Relaxed structures: Ni8N

In Ni8N, the spins of the Ni atoms were started parallel, alternating in sign from one plane of Ni to the next, or absent. The atoms, the lattice and the sizes of the moments relaxed in each state.

Ni8N (Fm-3m), spins ferromagnetic, relaxed in PBEsol (VASP):
{"group": "Fm-3m", "cell": {"a": 7.119}, "sites": [["N", "4a", 0, 0, 0], ["Ni", "8c", 0.25, 0.25, 0.25], ["Ni", "24e", 0, 0, 0.2573]]}

Ni8N (Fm-3m), spins alternating (001) planes, relaxed in PBEsol (VASP):
{"group": "Fm-3m", "cell": {"a": 7.119}, "sites": [["N", "4a", 0, 0, 0], ["Ni", "8c", 0.25, 0.25, 0.25], ["Ni", "24e", 0, 0, 0.2573]]}

Ni8N (Fm-3m), spins alternating (111) planes, relaxed in PBEsol (VASP):
{"group": "Fm-3m", "cell": {"a": 7.117}, "sites": [["N", "4a", 0, 0, 0], ["Ni", "8c", 0.25, 0.25, 0.25], ["Ni", "24e", 0, 0, 0.2573]]}

Ni8N (Fm-3m), no spin, relaxed in PBEsol (VASP):
{"group": "Fm-3m", "cell": {"a": 7.113}, "sites": [["N", "4a", 0, 0, 0], ["Ni", "8c", 0.25, 0.25, 0.25], ["Ni", "24e", 0, 0, 0.2572]]}
